Relaxed point defects in Ag2SnSe3 (Cc)

Each is one defect in a periodic cell, named by the atoms that it adds and removes. Nearby atoms may have rearranged, and its site needn't be the most stable one. Unless it was free, the lattice is the bulk crystal's, which may come from another functional.

One Se vacancy (Ag16Se23Sn8, charge +2), loosely relaxed in r2SCAN+rVV10:
47
Lattice="-4.1188 6.5383 6.967 -4.1188 -6.5383 6.967 9.6028 6.5383 6.7682" pbc="T T T"
Ag 0.171 3.212 4.569
Se -0.569 0.679 4.957
Se 2.564 2.909 5.667
Ag -4.089 -4.828 7.274
Ag -0.388 1.672 7.263
Sn 6.92 5.442 7.872
Sn 0.063 5.512 7.928
Sn -2.95 -0.853 7.987
Se -4.287 5.694 8.219
Se 2.587 5.719 8.195
Ag -3.413 3.198 8.282
Ag 3.493 3.156 8.254
Se 2.124 0.956 8.887
Se -1.257 7.533 8.947
Se 5.746 7.548 8.857
Se -4.177 -2.976 8.986
Se -4.637 1.031 8.971
Se -0.866 3.424 9.02
Se 5.996 3.354 8.966
Ag -4.242 4.91 10.637
Ag 2.739 4.884 10.667
Sn 3.087 0.994 11.307
Sn 6.513 7.482 11.338
Se -1.337 1.001 11.442
Sn -3.883 1.083 11.423
Sn -0.374 7.588 11.384
Ag -0.16 3.474 11.63
Se 2.128 7.398 11.613
Ag 3.384 9.743 11.602
Ag 6.435 3.403 11.702
Ag -0.663 -1.299 12.245
Se 2.007 -1.168 12.35
Se 5.85 9.724 12.334
Se 2.254 3.099 12.437
Se -1.589 5.504 12.392
Se -4.986 -1.026 12.474
Se -4.728 3.228 12.502
Se 5.208 5.585 12.455
Ag -1.138 1.671 13.966
Ag 2.17 8.24 14.039
Sn -0.659 5.479 14.816
Ag -3.788 2.85 14.925
Se 1.861 5.698 15.02
Ag 2.899 3.234 15.085
Se -1.491 3.359 15.896
Ag 1.845 4.888 17.427
Se 1.467 7.371 18.557

One Se vacancy (Ag16Se23Sn8, charge -2), relaxed in r2SCAN+rVV10:
47
Lattice="-4.1188 6.5383 6.967 -4.1188 -6.5383 6.967 9.6028 6.5383 6.7682" pbc="T T T"
Se -0.489 0.766 4.676
Ag 0.592 3.28 4.917
Se 3.081 3.164 5.581
Ag -0.436 1.632 7.049
Ag -4.048 -4.929 7.221
Sn 7.002 5.486 7.857
Sn -3.394 -1.064 8.036
Sn -0.662 5.746 8.134
Se -0.901 -0.852 8.29
Ag 3.369 3.382 8.282
Se 2.015 5.638 8.293
Ag -3.342 3.028 8.395
Se -4.2 5.579 8.374
Se 2.294 1.001 8.808
Se -0.826 3.24 8.912
Se 5.686 7.519 8.854
Se 5.944 3.499 8.988
Se -4.143 -3.242 9.085
Se -4.691 0.931 9.113
Ag -0.954 -1.6 10.754
Ag 2.2 5.001 10.761
Sn -0.145 8.009 10.784
Ag -4.058 4.716 10.884
Sn 3.107 1.026 11.269
Sn 6.604 7.534 11.294
Ag -0.271 3.423 11.543
Ag 3.362 9.931 11.543
Sn -3.754 0.884 11.573
Ag 6.623 3.339 11.678
Se 2.258 7.545 11.728
Se -1.245 0.914 11.834
Se -1.365 5.734 12.137
Se -5.035 -1.19 12.343
Se 1.969 -1.05 12.383
Se 2.227 3.083 12.439
Se 5.303 5.527 12.367
Se 5.83 9.662 12.387
Se -4.633 2.987 12.713
Ag 2.133 8.308 14.14
Ag -1.418 1.45 14.371
Sn -0.567 5.542 14.578
Se 1.931 5.672 15.04
Ag 2.926 3.16 15.131
Ag -4.04 3.187 15.472
Se -1.433 3.509 15.845
Ag 2.028 4.848 17.473
Se 1.487 7.381 18.526

One Se vacancy (Ag16Se23Sn8, charge +1, atomic moments summing to 0.7 μB), relaxed in r2SCAN+rVV10:
47
Lattice="-4.1188 6.5383 6.967 -4.1188 -6.5383 6.967 9.6028 6.5383 6.7682" pbc="T T T"
Ag 0.166 3.264 4.561
Se -0.583 0.717 4.867
Se 2.575 2.92 5.654
Ag -4.022 -4.848 7.245
Ag -0.576 1.711 7.183
Sn 0.045 5.495 7.938
Sn 6.917 5.474 7.856
Sn -2.857 -0.795 7.984
Ag 3.497 3.138 8.229
Se -4.296 5.67 8.217
Se 2.559 5.703 8.207
Ag -3.424 3.138 8.303
Se 5.746 7.6 8.805
Se -4.051 -2.971 8.943
Se 2.111 0.946 8.896
Se -4.674 0.966 8.996
Se -0.864 3.406 9.038
Se 5.986 3.412 8.974
Se -1.26 7.522 8.958
Ag -4.261 4.865 10.635
Ag 2.639 4.895 10.685
Sn 3.108 1.024 11.29
Sn 6.498 7.482 11.29
Sn -3.892 1.065 11.425
Sn -0.365 7.599 11.394
Se -1.348 0.986 11.451
Ag 3.398 9.737 11.573
Ag -0.182 3.437 11.693
Ag 6.425 3.428 11.707
Se 2.129 7.41 11.663
Ag -0.603 -1.292 12.268
Se 2.048 -1.155 12.327
Se 5.854 9.692 12.343
Se -1.592 5.511 12.391
Se -5.014 -1.023 12.488
Se 2.26 3.092 12.456
Se -4.73 3.211 12.511
Se 5.229 5.613 12.483
Ag -1.136 1.657 13.976
Ag 2.139 8.232 14.105
Sn -0.663 5.485 14.818
Ag -3.793 2.83 14.923
Se 1.846 5.667 15.03
Ag 3.029 3.248 15.125
Se -1.504 3.361 15.893
Ag 1.844 4.862 17.444
Se 1.485 7.393 18.521

One Se vacancy (Ag16Se23Sn8, charge -1, atomic moments summing to 0.7 μB), loosely relaxed in r2SCAN+rVV10:
47
Lattice="-4.1188 6.5383 6.967 -4.1188 -6.5383 6.967 9.6028 6.5383 6.7682" pbc="T T T"
Se -0.527 0.842 4.684
Ag 0.423 3.416 4.89
Se 2.941 3.125 5.43
Ag -0.481 1.744 7.045
Ag -4.103 -4.87 7.203
Sn 6.979 5.487 7.833
Sn -3.408 -0.996 8.047
Ag 3.643 3.08 7.993
Sn -0.147 5.684 8.231
Se -0.916 -0.743 8.265
Se 2.438 5.402 8.328
Se -4.236 5.638 8.361
Ag -3.379 3.123 8.479
Ag 0.002 -3.235 8.598
Se 2.266 0.943 8.773
Se 5.688 7.533 8.85
Se -0.842 3.307 8.967
Se 6.064 3.45 9.006
Se -4.147 -3.181 9.093
Se -4.705 0.975 9.166
Ag -0.945 -1.55 10.719
Sn -0.239 7.869 10.749
Ag -4.18 4.784 10.858
Ag 2.399 5.03 10.875
Sn 3.12 0.999 11.23
Sn 6.569 7.563 11.305
Ag 3.351 9.927 11.432
Sn -3.75 0.995 11.619
Ag -0.234 3.441 11.597
Se 2.169 7.556 11.699
Se -1.238 0.93 11.81
Ag 6.609 3.328 11.77
Se -1.455 5.698 12.113
Se 1.952 -1.066 12.354
Se 2.233 3.034 12.439
Se 5.285 5.542 12.375
Se 5.782 9.684 12.413
Se -5.018 -1.01 12.604
Se -4.616 3.093 12.748
Ag 2.02 8.218 14.157
Ag -1.22 1.275 14.376
Sn -0.642 5.458 14.548
Se 1.855 5.611 15.022
Ag 2.95 3.14 15.098
Se -1.499 3.385 15.786
Ag 1.728 4.777 17.428
Se 1.499 7.363 18.521

One Ag vacancy (Ag15Se24Sn8, charge -1), relaxed in r2SCAN+rVV10:
47
Lattice="-4.1188 6.5383 6.967 -4.1188 -6.5383 6.967 9.6028 6.5383 6.7682" pbc="T T T"
Ag 0.426 3.388 4.456
Se -0.534 0.85 4.807
Se 2.878 3.098 5.535
Ag -0.59 1.722 7.188
Sn 6.962 5.541 7.829
Sn 0.039 5.486 7.94
Sn -3.373 -1.137 7.997
Ag 3.558 3.185 8.236
Se 2.54 5.666 8.194
Se -0.875 -0.849 8.255
Se -4.287 5.784 8.334
Ag -3.414 3.265 8.362
Se -4.121 -3.371 8.805
Se 6.073 3.421 8.905
Se 5.672 7.574 8.868
Se -4.613 0.958 9.005
Se 2.248 1.008 8.95
Se -0.844 3.399 9.046
Se -1.227 7.533 8.963
Ag 2.484 4.818 10.615
Ag -0.963 -1.724 10.665
Ag -4.425 4.782 10.676
Sn 6.575 7.576 11.309
Sn 3.189 1.06 11.399
Sn -0.31 7.573 11.395
Sn -3.744 1.033 11.453
Ag 6.605 3.296 11.561
Se 2.195 7.402 11.626
Se -1.241 0.853 11.693
Ag 3.204 9.903 11.726
Ag -0.225 3.347 11.752
Se 5.616 0.872 11.862
Se 5.332 5.52 12.317
Se 1.867 -0.989 12.383
Se -1.559 5.522 12.439
Se 5.727 9.703 12.378
Se -4.96 -1.046 12.459
Se 2.266 3.141 12.491
Se -4.602 3.121 12.568
Ag -1.261 1.688 14.113
Ag 2.191 8.214 14.057
Sn -0.63 5.502 14.867
Se 1.87 5.677 15.102
Ag -4.021 3.191 15.299
Ag 2.917 3.245 15.289
Se -1.486 3.397 15.964
Ag 1.808 5.031 17.605

One Sn vacancy (Ag16Se24Sn7, charge -4), relaxed in r2SCAN+rVV10:
47
Lattice="-4.1188 6.5383 6.967 -4.1188 -6.5383 6.967 9.6028 6.5383 6.7682" pbc="T T T"
Ag -0.432 -1.443 4.128
Ag 0.381 3.487 4.09
Se -0.644 1.106 4.856
Se 2.749 3.182 5.518
Ag -0.6 1.345 7.491
Ag -4.057 -5.147 7.945
Sn 0.062 5.538 7.9
Sn 6.84 5.451 7.898
Se -0.933 -1.109 8.074
Ag -3.277 2.934 8.091
Se 2.565 5.738 8.242
Ag 3.332 3.166 8.263
Se -4.387 5.4 8.481
Se -4.083 -2.716 8.555
Se -4.357 0.678 8.692
Se 5.707 7.624 8.738
Se 5.894 3.333 8.879
Se 2.114 0.944 9.028
Se -0.837 3.432 8.977
Se -1.199 7.585 8.991
Ag -1.076 -1.755 10.491
Ag 3.128 5.053 10.712
Sn -3.849 1.079 11.119
Sn 6.452 7.556 11.273
Sn 3.167 1.109 11.421
Sn -0.372 7.638 11.487
Se -1.337 0.836 11.568
Ag 6.651 3.538 11.558
Ag -0.366 3.322 11.714
Ag 3.07 9.835 11.795
Se 5.621 1.047 11.936
Se 2.101 7.406 11.866
Se 5.64 9.762 12.244
Se 5.255 5.607 12.278
Se -4.899 -1.02 12.407
Se 1.868 -0.975 12.405
Se 2.172 3.214 12.361
Se -1.616 5.541 12.484
Se -4.611 3.02 12.573
Ag -1.378 1.71 13.96
Ag 2.88 7.975 14.422
Sn -0.676 5.48 14.931
Ag 3.103 3.142 15.097
Se 1.834 5.557 15.168
Ag -3.851 3.192 15.3
Se -1.324 3.264 15.969
Ag 2.02 5.259 17.73

One Sn vacancy (Ag16Se24Sn7, charge -2), relaxed in r2SCAN+rVV10:
47
Lattice="-4.1188 6.5383 6.967 -4.1188 -6.5383 6.967 9.6028 6.5383 6.7682" pbc="T T T"
Ag -0.333 -1.494 4.006
Ag 0.39 3.205 4.733
Ag -2.858 -2.99 4.926
Se -0.737 0.895 5.278
Se 2.923 3.111 5.568
Ag -3.846 -4.75 7.387
Ag -2.003 0.971 7.641
Sn 0.145 5.41 7.882
Sn 6.955 5.596 7.872
Se 2.641 5.715 8.087
Se -1.925 -1.682 8.242
Ag 3.595 3.169 8.245
Ag -3.265 3.396 8.529
Se -4.279 5.79 8.472
Se 6.002 7.871 8.722
Se -4.502 1.069 8.809
Se 2.26 0.941 8.912
Se -0.639 3.245 8.863
Se 6.099 3.47 8.93
Se -1.146 7.417 8.983
Se -3.923 -2.818 9.066
Ag 3.187 5.034 10.519
Ag -0.988 -1.724 10.648
Sn -3.769 1.023 11.207
Sn 3.156 1.088 11.345
Sn 6.42 7.568 11.305
Sn -0.319 7.555 11.446
Se -1.244 0.812 11.519
Ag -0.387 3.339 11.578
Se 5.651 1.015 11.673
Se 2.161 7.367 11.734
Ag 3.104 9.864 11.7
Se 2.183 3.239 12.197
Se 5.197 5.555 12.184
Se -4.917 -1.031 12.42
Se 1.905 -0.95 12.398
Se 5.614 9.711 12.418
Se -1.561 5.496 12.49
Se -4.504 3.033 12.575
Ag -1.183 1.691 13.953
Ag 2.489 8.118 14.224
Ag 3.391 3.432 14.552
Sn -0.569 5.434 14.899
Se 1.93 5.625 15.219
Ag -4.018 3.219 15.349
Se -1.503 3.313 15.913
Ag 1.86 5.019 17.713

One Sn vacancy (Ag16Se24Sn7, charge -3, atomic moments summing to 0.7 μB), relaxed in r2SCAN+rVV10:
47
Lattice="-4.1188 6.5383 6.967 -4.1188 -6.5383 6.967 9.6028 6.5383 6.7682" pbc="T T T"
Ag -0.431 -1.526 4.04
Ag 0.42 3.361 4.221
Se -0.607 1.009 4.955
Se 2.816 3.157 5.545
Ag -0.803 1.242 7.562
Sn 0.1 5.494 7.867
Sn 6.88 5.458 7.875
Ag -3.948 -4.991 8.085
Se -1.4 -1.262 8.086
Ag -3.232 3.054 8.109
Se 2.597 5.758 8.184
Ag 3.416 3.203 8.26
Se -4.341 5.509 8.457
Se -4.068 -2.568 8.709
Se -4.417 0.832 8.696
Se 5.809 7.66 8.737
Se 5.962 3.335 8.879
Se 2.226 0.932 8.973
Se -0.772 3.401 8.987
Se -1.156 7.53 8.984
Ag -1.136 -1.767 10.541
Ag 3.178 5.061 10.627
Sn -3.848 1.063 11.124
Sn 6.477 7.561 11.292
Sn 3.109 1.087 11.439
Se -1.326 0.825 11.543
Ag 6.629 3.523 11.539
Sn -0.348 7.609 11.481
Ag -0.422 3.326 11.738
Se 2.124 7.359 11.831
Ag 3.097 9.803 11.76
Se 5.559 1.081 11.984
Se 2.147 3.258 12.263
Se 5.255 5.618 12.266
Se 5.655 9.765 12.258
Se -4.907 -1.037 12.392
Se 1.856 -1.014 12.39
Se -1.594 5.548 12.533
Se -4.632 3.001 12.562
Ag -1.343 1.712 13.943
Ag 2.775 7.974 14.345
Ag 3.153 3.153 14.801
Sn -0.589 5.432 14.942
Se 1.908 5.536 15.235
Ag -3.954 3.269 15.311
Se -1.445 3.277 15.949
Ag 2.01 5.306 17.804

One Sn vacancy (Ag16Se24Sn7, charge -1, atomic moments summing to 0.7 μB), relaxed in r2SCAN+rVV10:
47
Lattice="-4.1188 6.5383 6.967 -4.1188 -6.5383 6.967 9.6028 6.5383 6.7682" pbc="T T T"
Ag -0.319 -1.436 3.979
Ag 0.358 3.151 4.849
Se -0.768 0.849 5.403
Se 2.932 3.156 5.521
Ag -3.889 -4.764 7.318
Ag -2.135 0.861 7.688
Sn 6.974 5.612 7.85
Sn 0.147 5.393 7.917
Se 2.638 5.712 8.115
Se -2.046 -1.786 8.242
Ag 3.629 3.193 8.203
Ag -3.299 3.382 8.424
Se -4.251 5.816 8.458
Se 6.033 7.878 8.738
Se -4.458 1.037 8.901
Se 2.284 0.98 8.877
Se -0.686 3.233 8.865
Se 6.134 3.48 8.911
Se -1.137 7.422 8.972
Se -3.941 -2.959 9.125
Ag 3.164 5.024 10.542
Ag -0.973 -1.679 10.587
Sn -3.727 1.017 11.323
Sn 3.162 1.103 11.313
Sn 6.405 7.553 11.319
Sn -0.315 7.579 11.431
Se -1.209 0.806 11.577
Se 5.662 1.02 11.623
Ag -0.381 3.342 11.568
Ag 6.722 3.567 11.639
Se 2.164 7.392 11.707
Ag 3.112 9.872 11.703
Se 2.182 3.23 12.219
Se 5.173 5.553 12.211
Se -4.911 -1.044 12.446
Se 1.924 -0.934 12.38
Se 5.627 9.722 12.413
Se -1.544 5.514 12.471
Se -4.52 3.094 12.56
Ag -1.122 1.684 14.02
Ag 2.44 8.135 14.194
Ag 3.4 3.464 14.553
Sn -0.548 5.469 14.876
Se 1.963 5.643 15.202
Ag -3.995 3.197 15.258
Se -1.503 3.367 15.918
Ag 1.887 5.02 17.691

One interstitial Se atom (Ag16Se25Sn8, charge -2), loosely relaxed in r2SCAN+rVV10:
49
Lattice="-4.1188 6.5383 6.967 -4.1188 -6.5383 6.967 9.6028 6.5383 6.7682" pbc="T T T"
Se -0.694 0.788 4.305
Ag 0.426 3.336 4.714
Se 2.933 2.996 5.379
Ag 0.636 1.102 6.556
Ag -3.234 -5.131 7.657
Sn -0.102 5.351 7.943
Sn 6.834 5.515 7.869
Sn -3.381 -1.037 8
Se -4.384 5.495 7.973
Se -0.524 2.809 8.054
Ag 3.429 3.149 8.097
Ag -3.096 3.06 8.228
Se 2.441 5.599 8.163
Se -0.929 -0.668 8.362
Se -0.7 7.996 8.466
Se 5.55 7.576 8.817
Se 5.945 3.41 8.931
Se -4.266 -3.158 9.013
Se -4.635 1.047 8.967
Se 2.3 1.076 9.297
Se -1.462 5.107 10.203
Ag -4.301 4.76 10.411
Ag 2.35 4.72 10.551
Ag -0.984 -1.575 10.783
Sn -0.504 7.38 11.091
Sn 6.451 7.595 11.267
Sn -3.836 1.108 11.429
Ag 6.534 3.516 11.563
Sn 3.121 1.189 11.71
Se 1.982 7.231 11.695
Se -1.344 0.956 11.799
Ag -0.335 3.397 11.82
Se 5.618 1.061 11.894
Ag 2.973 9.745 11.947
Se -5.005 -1.001 12.356
Se 1.789 -0.965 12.426
Se -4.667 3.28 12.403
Se 5.194 5.598 12.372
Se 5.56 9.654 12.387
Se 2.134 3.31 12.648
Se -1.687 5.767 13.177
Ag 1.87 8.229 14.04
Ag -1.462 1.719 14.25
Ag -3.561 3.762 14.876
Ag 2.779 3.272 15.345
Sn -0.485 5.574 15.358
Se 1.997 5.829 15.406
Se -1.317 3.353 16.212
Ag 2.079 5.097 17.874

One interstitial Se atom (Ag16Se25Sn8, charge -1, atomic moments summing to 0.8 μB), loosely relaxed in r2SCAN+rVV10:
49
Lattice="-4.1188 6.5383 6.967 -4.1188 -6.5383 6.967 9.6028 6.5383 6.7682" pbc="T T T"
Se -0.659 0.785 4.528
Ag 0.378 3.318 4.789
Se 2.893 2.977 5.467
Ag 0.636 1.172 6.837
Ag -3.264 -5.046 7.601
Sn -0.098 5.442 7.909
Sn 6.853 5.494 7.884
Sn -3.381 -1.046 8.003
Se -0.737 2.918 8.032
Se -4.362 5.579 8.019
Ag -3.323 3.098 8.094
Se 2.442 5.573 8.144
Ag 3.488 3.144 8.174
Se -0.92 -0.761 8.405
Se 5.588 7.552 8.843
Se -4.664 1.024 8.942
Se 6.005 3.381 8.947
Se -4.255 -3.152 9.07
Se 2.326 1.047 9.283
Se -1.307 5.072 10.277
Ag -4.116 4.858 10.44
Ag 2.357 4.732 10.556
Ag -1.025 -1.626 10.83
Sn -0.504 7.429 11.101
Sn 6.46 7.579 11.291
Sn -3.809 1.133 11.373
Ag 6.46 3.491 11.616
Se -1.316 0.956 11.737
Sn 3.132 1.152 11.71
Se 1.969 7.243 11.684
Se 5.628 1.021 11.861
Ag -0.225 3.337 11.85
Ag 2.906 9.763 11.884
Se -4.993 -0.956 12.333
Se -4.712 3.286 12.319
Se 5.502 9.68 12.276
Se 1.773 -0.968 12.448
Se 5.177 5.601 12.383
Se 2.223 3.301 12.658
Se -1.868 5.74 13.188
Ag 1.919 8.231 14.033
Ag -1.396 1.657 14.206
Ag -3.5 3.716 14.662
Sn -0.488 5.537 15.29
Se 1.988 5.804 15.323
Se -4.858 1.491 15.442
Ag 2.81 3.246 15.36
Se -1.342 3.322 16.148
Ag 2.118 5.115 17.807

One interstitial Ag atom (Ag17Se24Sn8, charge +1), loosely relaxed in r2SCAN+rVV10:
49
Lattice="-4.1188 6.5383 6.967 -4.1188 -6.5383 6.967 9.6028 6.5383 6.7682" pbc="T T T"
Se -0.598 0.88 4.767
Ag 0.438 3.356 4.821
Se 2.955 3.142 5.471
Ag -0.858 1.974 7.052
Ag -3.901 -4.818 7.266
Sn 6.919 5.521 7.835
Sn -3.462 -1.024 7.943
Sn 0.025 5.515 7.942
Se -0.927 -0.958 8.008
Ag 3.688 3.363 8.085
Se 2.507 5.704 8.248
Ag -3.429 3.206 8.28
Se -4.314 5.727 8.297
Se 5.613 7.555 8.828
Se 2.488 1.124 8.906
Se -4.674 1.018 9.015
Se 6.128 3.406 8.955
Se -1.264 7.525 8.978
Se -4.244 -3.116 9.097
Se -0.944 3.488 9.107
Ag 0.013 0.922 9.653
Ag -0.909 -1.914 10.398
Ag -4.338 4.86 10.702
Ag 2.534 4.863 10.661
Sn 6.502 7.574 11.262
Sn -3.77 1.003 11.44
Sn 3.264 1.058 11.405
Sn -0.323 7.535 11.404
Se 2.179 7.423 11.628
Ag 6.675 3.398 11.684
Ag 3.154 9.901 11.797
Se -1.29 0.643 11.898
Ag -0.262 3.145 11.903
Se 5.244 5.522 12.278
Se 1.891 -0.951 12.367
Se -1.556 5.462 12.421
Se 5.687 9.688 12.365
Se -5.022 -1.031 12.487
Se -4.522 3.132 12.534
Se 2.294 3.131 12.47
Ag 2.131 8.25 14.047
Ag -1.146 1.696 14.283
Sn -0.604 5.462 14.833
Se 1.884 5.687 15.08
Ag -3.965 3.057 15.213
Ag 2.854 3.186 15.191
Se -1.532 3.47 16.045
Ag 1.861 4.87 17.503
Se 1.633 7.41 18.589

One interstitial Sn atom (Ag16Se24Sn9, charge +4), relaxed in r2SCAN+rVV10:
49
Lattice="-4.1188 6.5383 6.967 -4.1188 -6.5383 6.967 9.6028 6.5383 6.7682" pbc="T T T"
Ag -0.234 -1.534 3.614
Se -0.481 0.93 4.73
Ag 0.43 3.46 4.754
Se 2.886 3.124 5.567
Ag -4.061 -4.776 7.063
Ag -0.319 1.414 7.229
Sn 6.944 5.499 7.736
Sn 0.074 5.684 7.808
Sn -3.431 -1.012 7.936
Se 2.57 5.637 8.03
Se -4.299 5.811 8.15
Ag 3.678 3.182 8.191
Se -0.925 -0.879 8.318
Ag -3.568 3.289 8.294
Se 2.185 1.094 8.721
Se -0.941 3.45 8.658
Se -1.28 7.63 8.839
Se -4.751 1.044 8.858
Se 6.112 3.439 8.918
Se 5.639 7.444 8.912
Se -4.061 -3.193 9.02
Ag 2.795 5.215 10.566
Ag -1.021 -1.729 10.685
Sn 2.983 0.932 11.192
Sn -0.477 3.353 11.211
Sn -0.238 7.764 11.202
Sn -3.979 1.13 11.294
Sn 6.617 7.643 11.331
Se 5.47 1.02 11.409
Se -1.358 0.938 11.606
Ag 6.555 3.463 11.639
Se 2.229 7.572 11.597
Ag 3.253 10.024 11.629
Se 2.003 3.231 12.034
Se -1.549 5.601 12.234
Se 1.726 -1.014 12.309
Se 5.261 5.622 12.284
Se 5.743 9.79 12.335
Se -5.058 -0.959 12.391
Se -4.632 3.275 12.411
Ag -1.695 1.598 14.102
Ag 2.157 8.217 14.076
Ag 0.745 2.933 14.326
Sn -0.643 5.588 14.752
Ag -4.027 3.223 15.033
Se 1.881 5.597 14.989
Ag 3.033 3.183 15.774
Se -1.521 3.462 15.849
Ag 1.725 5.034 17.516

One interstitial Sn atom (Ag16Se24Sn9, charge +2), relaxed in r2SCAN+rVV10:
49
Lattice="-4.1188 6.5383 6.967 -4.1188 -6.5383 6.967 9.6028 6.5383 6.7682" pbc="T T T"
Se -0.516 0.982 4.814
Ag 0.578 3.529 4.763
Ag -2.983 -3.276 5.127
Se 3.026 3.188 5.539
Ag -4.01 -4.962 7.299
Ag -0.483 1.663 7.327
Sn 6.592 5.581 7.759
Sn -3.276 -1.145 7.944
Sn 0.068 5.578 7.94
Ag -3.138 2.95 8.104
Se -4.579 5.503 8.091
Se -0.792 -0.877 8.204
Se 2.552 5.751 8.199
Ag 3.152 3.188 8.267
Se 5.741 3.489 8.904
Se 5.591 7.69 8.865
Se -4.537 0.884 9.048
Se 2.191 0.932 9.008
Se -1.152 7.639 8.981
Se -4.159 -3.202 9.098
Se -0.783 3.483 9.074
Ag -5.418 3.481 9.796
Ag 2.517 4.898 10.622
Sn -3.268 5.401 10.587
Ag -0.847 -1.629 10.658
Sn 6.556 7.522 11.265
Sn 3.197 1.097 11.392
Sn -0.118 7.69 11.4
Sn -3.588 1.067 11.463
Se -1.105 0.915 11.687
Se 2.36 7.457 11.654
Ag 3.238 9.981 11.73
Ag -0.056 3.353 11.762
Se 1.831 -0.961 12.247
Se -4.456 3.332 12.347
Se 5.32 5.489 12.316
Se 5.76 9.651 12.342
Se -4.956 -0.906 12.481
Se 2.426 3.213 12.505
Se -1.204 5.599 12.569
Ag 2.178 8.353 14.044
Ag -1.149 1.751 14.1
Sn -0.43 5.555 15.041
Ag 2.92 3.265 15.212
Se 2.053 5.811 15.179
Ag -3.886 3.237 15.273
Se -1.382 3.417 15.976
Ag 2.083 4.857 17.548
Se 1.58 7.373 18.588

One interstitial Sn atom (Ag16Se24Sn9, charge +3, atomic moments summing to 0.7 μB), relaxed in r2SCAN+rVV10:
49
Lattice="-4.1188 6.5383 6.967 -4.1188 -6.5383 6.967 9.6028 6.5383 6.7682" pbc="T T T"
Ag -0.234 -1.579 3.611
Se -0.526 0.921 4.656
Ag 0.449 3.417 4.836
Se 2.961 3.285 5.513
Ag -3.972 -4.772 7.13
Ag -0.31 1.558 7.137
Sn 6.942 5.494 7.716
Sn -3.427 -1.003 7.853
Sn 0.024 5.621 7.862
Se -0.904 -0.868 8.089
Se 2.524 5.72 8.058
Se -4.3 5.771 8.142
Ag 3.613 3.252 8.205
Ag -3.49 3.256 8.321
Se -4.74 1.024 8.842
Se 2.158 1.16 8.838
Se -0.903 3.415 8.793
Se 5.642 7.474 8.848
Se 6.078 3.456 8.915
Se -1.294 7.6 8.896
Se -4.061 -3.13 9.047
Ag -0.968 -1.82 10.422
Ag 2.698 5.19 10.562
Sn -3.918 0.98 11.274
Sn 3.103 1.02 11.255
Sn 6.574 7.635 11.281
Sn -0.298 7.778 11.292
Se -1.364 0.676 11.533
Se 5.597 0.998 11.469
Sn -0.564 3.284 11.498
Ag 6.696 3.438 11.62
Se 2.181 7.56 11.621
Ag 3.218 10.009 11.559
Se 2.139 3.239 12.127
Se 5.28 5.554 12.196
Se 1.8 -0.962 12.277
Se -5.105 -1.012 12.428
Se -4.494 3.173 12.368
Se -1.708 5.843 12.38
Se 5.686 9.734 12.354
Ag -1.683 1.63 13.969
Ag 2.145 8.234 14.085
Ag 0.708 3.024 14.32
Sn -0.722 5.685 14.785
Ag -4.085 3.167 15.04
Se 1.808 5.639 15.043
Ag 3.035 3.214 15.716
Se -1.552 3.475 15.792
Ag 1.709 4.987 17.547

Se in place of one Ag atom (Ag15Se25Sn8, charge +3), relaxed in r2SCAN+rVV10:
48
Lattice="-4.1188 6.5383 6.967 -4.1188 -6.5383 6.967 9.6028 6.5383 6.7682" pbc="T T T"
Se -0.373 0.525 4.75
Se 0.44 2.939 5.13
Se 2.806 3.097 5.516
Ag -4.102 -4.733 7.162
Ag -0.352 1.517 7.209
Sn 6.799 5.487 7.765
Sn 0.003 5.525 7.942
Sn -3.473 -0.907 8.051
Se -4.412 5.717 8.248
Se 2.517 5.701 8.192
Ag -3.33 3.233 8.255
Ag 3.432 3.238 8.277
Se -0.956 -0.761 8.357
Se 2.219 0.988 8.847
Se 5.611 7.561 8.838
Se -0.803 3.336 8.977
Se 5.953 3.429 8.951
Se -1.265 7.56 9.005
Se -4.249 -3.093 9.056
Se -4.707 1.137 9.065
Ag -4.587 4.552 10.465
Ag 2.496 4.944 10.632
Ag -0.589 -1.486 10.885
Sn 6.623 7.532 11.222
Sn 3.128 1.049 11.283
Sn -0.265 7.441 11.378
Sn -3.764 1.15 11.501
Ag -0.137 3.392 11.592
Ag 6.589 3.368 11.638
Ag 3.478 9.878 11.609
Se 2.219 7.49 11.693
Se -1.256 0.992 11.754
Se 1.939 -1.106 12.235
Se 5.321 5.584 12.334
Se 5.961 9.686 12.346
Se 2.322 3.161 12.419
Se -1.543 5.468 12.415
Se -5.05 -0.872 12.499
Se -4.618 3.25 12.623
Ag 2.143 8.219 14.135
Ag -1.254 1.715 14.201
Sn -0.616 5.456 14.855
Ag 2.856 3.162 15.132
Se 1.872 5.66 15.058
Ag -4.132 3.269 15.346
Se -1.611 3.438 16.003
Ag 1.929 4.897 17.49
Se 1.517 7.396 18.548

Se in place of one Ag atom (Ag15Se25Sn8, charge +1), loosely relaxed in r2SCAN+rVV10:
48
Lattice="-4.1188 6.5383 6.967 -4.1188 -6.5383 6.967 9.6028 6.5383 6.7682" pbc="T T T"
Se -0.531 0.989 4.845
Ag 0.513 3.49 4.828
Se 2.984 3.128 5.593
Se -4.066 -5.214 7.059
Ag -0.528 1.647 7.344
Sn 6.849 5.557 7.875
Sn 0.021 5.572 7.951
Sn -3.38 -1.131 8.05
Ag -3.149 2.92 8.191
Se -4.3 5.636 8.203
Se 2.522 5.718 8.19
Se -0.886 -0.909 8.293
Ag 3.504 3.24 8.312
Se 2.161 1.046 8.884
Se 6.06 3.412 8.936
Se 5.656 7.593 8.932
Se -4.662 0.934 9.028
Se -1.223 7.616 8.986
Se -0.827 3.484 9.104
Se -4.241 -3.216 9.169
Ag 2.449 4.82 10.587
Ag -0.953 -1.663 10.742
Ag -3.991 5.137 10.767
Sn 3.032 1.025 11.317
Sn -3.706 1.078 11.438
Sn 6.563 7.517 11.381
Sn -0.255 7.62 11.379
Ag 6.582 3.262 11.608
Se 2.236 7.377 11.636
Se -1.208 0.907 11.703
Ag 3.145 9.891 11.708
Ag -0.13 3.364 11.8
Se 1.846 -1.018 12.406
Se -4.596 3.238 12.387
Se -1.509 5.54 12.374
Se 5.311 5.452 12.373
Se 5.657 9.645 12.42
Se -5.003 -0.939 12.491
Se 2.38 3.154 12.482
Ag 2.189 8.303 14.007
Ag -1.283 1.732 14.121
Sn -0.685 5.527 14.831
Ag -3.992 3.157 15.054
Se 1.815 5.752 15.124
Ag 2.844 3.268 15.256
Se -1.529 3.44 15.961
Ag 1.753 4.692 17.444
Se 1.484 7.259 18.433
